Relaxed crystal structures

Ga2Se3 (Cc), relaxed in r2SCAN+D4:
{"group": "Cc", "cell": {"a": 6.683, "b": 11.718, "c": 6.661, "beta": 108.71}, "sites": [["Ga", "4a", 0.0312, 0.415, 0.0035], ["Ga", "4a", 0, 0.7519, 0], ["Se", "4a", 0.3663, 0.0785, 0.1175], ["Se", "4a", 0.3989, 0.4166, 0.1414], ["Se", "4a", 0.3879, 0.7415, 0.1128]]}

GaSe (R-3m), relaxed in r2SCAN+D4:
{"group": "R-3m", "cell": {"a": 3.767, "c": 24.137}, "sites": [["Ga", "6c", 0, 0, 0.0502], ["Se", "6c", 0, 0, 0.2355]]}

Ga2Se5 (I4/m), relaxed in r2SCAN+D4:
{"group": "I4/m", "cell": {"a": 7.306, "c": 6.428}, "sites": [["Ga", "4d", 0, 0.5, 0.25], ["Se", "2a", 0, 0, 0], ["Se", "8h", 0.1732, 0.3209, 0]]}

Ga2Se5 (P21), relaxed in r2SCAN+D4:
{"group": "P2_1", "cell": {"a": 7.691, "b": 5.247, "c": 9.501, "beta": 101.59}, "sites": [["Ga", "2a", 0.9052, -0.0037, 0.1152], ["Ga", "2a", 0.4024, 0, 0.1153], ["Se", "2a", 0.1544, 0.2875, 0.1194], ["Se", "2a", 0.6549, 0.29, 0.1189], ["Se", "2a", 0.9616, 0.7503, 0.3292], ["Se", "2a", 0.4518, 0.7478, 0.3268], ["Se", "2a", 0.2342, 0.9368, 0.4347]]}

Ga2Se5 (P21), relaxed in r2SCAN+D4:
{"group": "P2_1", "cell": {"a": 7.593, "b": 6.337, "c": 8.291, "beta": 103.35}, "sites": [["Ga", "2a", 0.8907, 0, 0.0703], ["Ga", "2a", 0.394, 0.0081, 0.0746], ["Se", "2a", 0.0999, 0.1123, 0.9017], ["Se", "2a", 0.5983, 0.1192, 0.9015], ["Se", "2a", 0.9592, 0.1256, 0.3455], ["Se", "2a", 0.4551, 0.1365, 0.3483], ["Se", "2a", 0.2288, -0.0684, 0.4232]]}

Ga2Se3 (C2/m), relaxed in r2SCAN+D4:
{"group": "C2/m", "cell": {"a": 20.182, "b": 3.834, "c": 6.727, "beta": 88.11}, "sites": [["Ga", "4i", 0.0512, 0, 0.1431], ["Ga", "4i", 0.7071, 0, 0.148], ["Se", "4i", 0.6034, 0, 0.3188], ["Se", "4i", 0.9356, 0, 0.2066], ["Se", "4i", 0.2787, 0, 0.2208]]}

GaSe2 (P21), relaxed in r2SCAN+D4:
{"group": "P2_1", "cell": {"a": 7.378, "b": 6.374, "c": 7.688, "beta": 115.67}, "sites": [["Ga", "2a", 0.9432, -0.0107, 0.1009], ["Ga", "2a", 0.393, 0, 0.0809], ["Se", "2a", 0.0546, 0.1013, 0.8593], ["Se", "2a", 0.598, 0.1125, 0.9249], ["Se", "2a", 0.1701, 0.0848, 0.4204], ["Se", "2a", 0.4695, 0.1475, 0.3843]]}

Ga2Se5 (P21), relaxed in r2SCAN+D4:
{"group": "P2_1", "cell": {"a": 7.515, "b": 6.361, "c": 8.505, "beta": 101.83}, "sites": [["Ga", "2a", 0.144, 0, 0.0678], ["Ga", "2a", 0.6403, 0.0063, 0.0744], ["Se", "2a", 0.8526, 0.1128, 0.9068], ["Se", "2a", 0.3547, 0.118, 0.9019], ["Se", "2a", 0.2125, 0.1217, 0.3351], ["Se", "2a", 0.703, 0.1268, 0.3418], ["Se", "2a", 0.9731, 0.9287, 0.4053]]}

Ga2Se5 (P-1), relaxed in r2SCAN+D4:
{"group": "P-1", "cell": {"a": 7.648, "b": 7.775, "c": 6.613, "alpha": 90.92, "beta": 73.29, "gamma": 75.72}, "sites": [["Ga", "2i", 0.8593, 0.9032, 0.159], ["Ga", "2i", 0.3608, 0.9021, 0.1575], ["Se", "2i", 0.0422, 0.1025, 0.2328], ["Se", "2i", 0.539, 0.1045, 0.2372], ["Se", "2i", 0.8973, 0.6265, 0.3013], ["Se", "2i", 0.3898, 0.6259, 0.2999], ["Se", "2i", 0.2193, 0.536, 0.0838]]}

GaSe (C2/m), relaxed in r2SCAN+D4:
{"group": "C2/m", "cell": {"a": 22.211, "b": 3.746, "c": 8.297, "beta": 71.95}, "sites": [["Ga", "4i", 0.2936, 0, 0.1689], ["Ga", "4i", 0.3342, 0, 0.8636], ["Ga", "4i", 0.9429, 0, 0.0395], ["Se", "4i", 0.7307, 0, 0.3264], ["Se", "4i", 0.3949, 0, 0.2304], ["Se", "4i", 0.9092, 0, 0.7784]]}

GaSe (C2/m), relaxed in r2SCAN+rVV10:
{"group": "C2/m", "cell": {"a": 22.199, "b": 3.744, "c": 8.275, "beta": 71.98}, "sites": [["Ga", "4i", 0.2936, 0, 0.1694], ["Ga", "4i", 0.3341, 0, 0.8634], ["Ga", "4i", 0.9429, 0, 0.0396], ["Se", "4i", 0.7307, 0, 0.3276], ["Se", "4i", 0.395, 0, 0.2313], ["Se", "4i", 0.9093, 0, 0.7777]]}

GaSe (C2/m), relaxed in r2SCAN+rVV10:
{"group": "C2/m", "cell": {"a": 16.666, "b": 3.753, "c": 10.716, "beta": 110}, "sites": [["Ga", "4i", 0.0392, 0, 0.1178], ["Ga", "4i", 0.2694, 0, 0.682], ["Ga", "4i", 0.3732, 0, 0.5708], ["Se", "4i", 0.1146, 0, 0.57], ["Se", "4i", 0.1962, 0, 0.1595], ["Se", "4i", 0.4968, 0, 0.2315]]}
